Relaxed point defects in Tc3Ti4Mo2 (P-3m1)

Each is one defect in a periodic cell, named by the atoms that it adds and removes. Nearby atoms may have rearranged, and its site needn't be the most stable one. Unless it was free, the lattice is the bulk crystal's, which may come from another functional.

One Ti vacancy (Mo14Tc21Ti27), relaxed in r2SCAN:
62
Lattice="2.1804 -3.7766 -8.2478 0 -7.5533 8.2478 -10.9022 3.7766 0" pbc="T T T"
Ti -6.539 -1.257 -7.375
Tc -4.354 -2.519 -6.394
Tc 0.05 -2.494 -6.413
Ti -2.191 -3.779 -5.612
Ti -8.717 -0.007 -5.599
Mo -0.001 -5.036 -4.505
Mo -6.534 -1.255 -4.506
Mo -2.166 -1.261 -4.505
Mo -2.193 -6.298 -3.752
Mo 0.009 -2.522 -3.754
Mo -8.709 -2.53 -3.733
Mo -4.361 -2.519 -3.741
Ti 0.006 -7.552 -2.636
Ti -6.531 -3.772 -2.613
Ti -2.184 -3.777 -2.643
Ti -8.722 -0.006 -2.637
Ti -4.346 0.002 -2.641
Tc -4.359 -5.035 -1.86
Tc 0.004 -5.047 -1.857
Tc -2.168 -1.259 -1.854
Tc -6.533 -1.248 -1.859
Tc -8.707 -5.034 -1.788
Ti -6.531 -6.266 -0.859
Ti -2.185 -6.29 -0.878
Ti -8.692 -2.527 -0.866
Ti -4.365 -2.517 -0.873
Ti 0.007 -2.532 -0.878
Ti -6.535 1.266 -0.87
Tc 0.033 -7.564 0.007
Tc -8.71 -7.526 0.01
Tc -4.371 -7.533 0.007
Tc -2.189 -3.778 -0.004
Tc -8.708 -0.021 0.004
Tc -4.354 -0.005 0.005
Ti -2.17 -8.808 0.877
Tc -8.708 -5.03 0.889
Ti -4.354 -5.025 0.877
Ti 0.005 -5.04 0.87
Ti -6.53 -1.259 0.868
Ti -2.171 -1.261 0.871
Tc -6.576 -6.271 1.835
Tc -8.716 -2.566 1.833
Tc -4.357 -2.514 1.849
Tc -2.168 -6.292 1.852
Tc 0.007 -2.513 1.854
Ti -4.342 -7.55 2.636
Ti 0.008 -7.549 2.648
Ti -6.545 -3.78 2.584
Ti -2.174 -3.777 2.639
Ti -8.714 0.004 2.637
Mo -8.715 -5.032 3.734
Mo -4.364 -5.032 3.73
Mo 0.02 -5.034 3.745
Mo -6.555 -1.266 3.724
Mo -6.536 -6.283 4.495
Mo -2.162 -6.288 4.505
Mo -8.716 -2.509 4.514
Ti 0.015 -7.554 5.621
Ti -6.551 -3.777 5.604
Tc -8.722 -5.032 6.393
Tc -4.354 -5.028 6.392
Ti -2.185 -6.3 7.365

One Mo vacancy (Mo13Tc21Ti28), relaxed in r2SCAN:
62
Lattice="2.1804 -3.7766 -8.2478 0 -7.5533 8.2478 -10.9022 3.7766 0" pbc="T T T"
Ti -6.544 -1.266 -7.369
Tc -4.362 -2.516 -6.379
Tc 0 -2.525 -6.383
Ti -2.173 -3.776 -5.596
Ti -8.712 0.051 -5.618
Mo 0.009 -5.018 -4.493
Mo -2.156 -1.268 -4.494
Mo -6.544 -1.236 -4.49
Mo 0.03 -2.508 -3.799
Mo -2.191 -6.299 -3.748
Mo -8.72 -2.508 -3.749
Mo -4.36 -2.516 -3.736
Ti -0.002 -7.552 -2.637
Ti -6.542 -3.766 -2.638
Ti -2.186 -3.783 -2.64
Ti -8.72 -0.009 -2.624
Ti -4.35 -0.001 -2.638
Tc -8.713 -5.033 -1.862
Tc -4.376 -5.036 -1.858
Tc -0.007 -5.031 -1.862
Tc -2.17 -1.268 -1.858
Tc -6.535 -1.247 -1.854
Ti -6.541 -6.3 -0.896
Ti -2.19 -6.297 -0.876
Ti -8.721 -2.508 -0.881
Ti -4.358 -2.516 -0.872
Ti 0.004 -2.518 -0.889
Ti -6.544 1.261 -0.885
Tc -8.709 -7.55 0.006
Tc -4.372 -7.561 -0.005
Tc 0.006 -7.558 0.013
Tc -6.55 -3.776 0.015
Tc -2.183 -3.78 0.003
Tc -8.723 0.009 -0.005
Tc -4.353 0.001 0.004
Ti -2.184 -8.811 0.888
Ti -8.717 -5.033 0.859
Ti -4.368 -5.029 0.888
Ti -0.01 -5.037 0.887
Ti -6.531 -1.255 0.89
Ti -2.171 -1.267 0.888
Tc -6.532 -6.299 1.866
Tc -2.181 -6.302 1.866
Tc -8.724 -2.501 1.864
Tc -4.366 -2.518 1.872
Tc 0.004 -2.511 1.866
Ti 0.045 -7.583 2.63
Ti -6.592 -3.797 2.633
Ti -2.183 -3.779 2.639
Ti -4.366 -7.55 2.652
Ti -8.724 -0.001 2.65
Mo 0.011 -5.051 3.756
Mo -4.382 -5.039 3.757
Mo -6.561 -1.272 3.755
Mo -8.725 -2.547 4.447
Mo -6.564 -6.278 4.451
Mo -2.172 -6.301 4.499
Ti -0.006 -7.553 5.621
Ti -6.537 -3.773 5.623
Tc -8.724 -5.038 6.308
Tc -4.364 -5.043 6.389
Ti -2.174 -6.298 7.366

One Tc vacancy (Mo14Tc20Ti28), relaxed in r2SCAN:
62
Lattice="2.1804 -3.7766 -8.2478 0 -7.5533 8.2478 -10.9022 3.7766 0" pbc="T T T"
Ti -6.544 -1.256 -7.368
Tc -4.359 -2.514 -6.389
Tc -0.002 -2.517 -6.394
Ti -2.174 -3.781 -5.613
Ti -8.726 0 -5.642
Mo 0.007 -5.032 -4.513
Mo -6.546 -1.255 -4.51
Mo -2.166 -1.256 -4.501
Mo -2.181 -6.295 -3.748
Mo -8.723 -2.512 -3.747
Mo -4.354 -2.516 -3.749
Mo 0.01 -2.516 -3.734
Ti -0.007 -7.554 -2.638
Ti -6.536 -3.779 -2.636
Ti -2.171 -3.778 -2.637
Ti -8.728 0 -2.641
Ti -4.36 0 -2.64
Tc -8.724 -5.029 -1.858
Tc -4.365 -5.037 -1.856
Tc 0 -5.031 -1.856
Tc -6.541 -1.259 -1.86
Tc -2.179 -1.262 -1.856
Ti -6.551 -6.297 -0.869
Ti -2.182 -6.293 -0.875
Ti -8.721 -2.516 -0.874
Ti -4.359 -2.517 -0.871
Ti 0.004 -2.514 -0.871
Ti -6.543 1.259 -0.87
Tc -4.375 -7.553 0.002
Tc 0.006 -7.565 -0.002
Tc -6.549 -3.789 0
Tc -2.173 -3.764 0
Tc -8.728 0.012 0.002
Tc -4.346 0 -0.002
Ti -2.179 -8.812 0.87
Ti -8.726 -5.039 0.871
Ti -4.363 -5.036 0.871
Ti -0.001 -5.037 0.874
Ti -6.539 -1.26 0.875
Ti -2.171 -1.256 0.869
Tc -6.543 -6.291 1.856
Tc -2.181 -6.294 1.86
Tc -8.722 -2.522 1.856
Tc -4.357 -2.516 1.856
Tc 0.002 -2.524 1.858
Ti -4.362 -7.553 2.64
Ti 0.006 -7.554 2.641
Ti -6.55 -3.775 2.637
Ti -2.185 -3.774 2.636
Ti -8.714 0 2.638
Mo -8.731 -5.038 3.734
Mo -4.367 -5.037 3.749
Mo 0.001 -5.041 3.747
Mo -6.541 -1.258 3.748
Mo -6.555 -6.297 4.501
Mo -2.176 -6.299 4.51
Mo -8.729 -2.521 4.513
Ti 0.004 -7.553 5.642
Ti -6.548 -3.773 5.613
Tc -8.72 -5.037 6.394
Tc -4.362 -5.039 6.389
Ti -2.177 -6.297 7.368
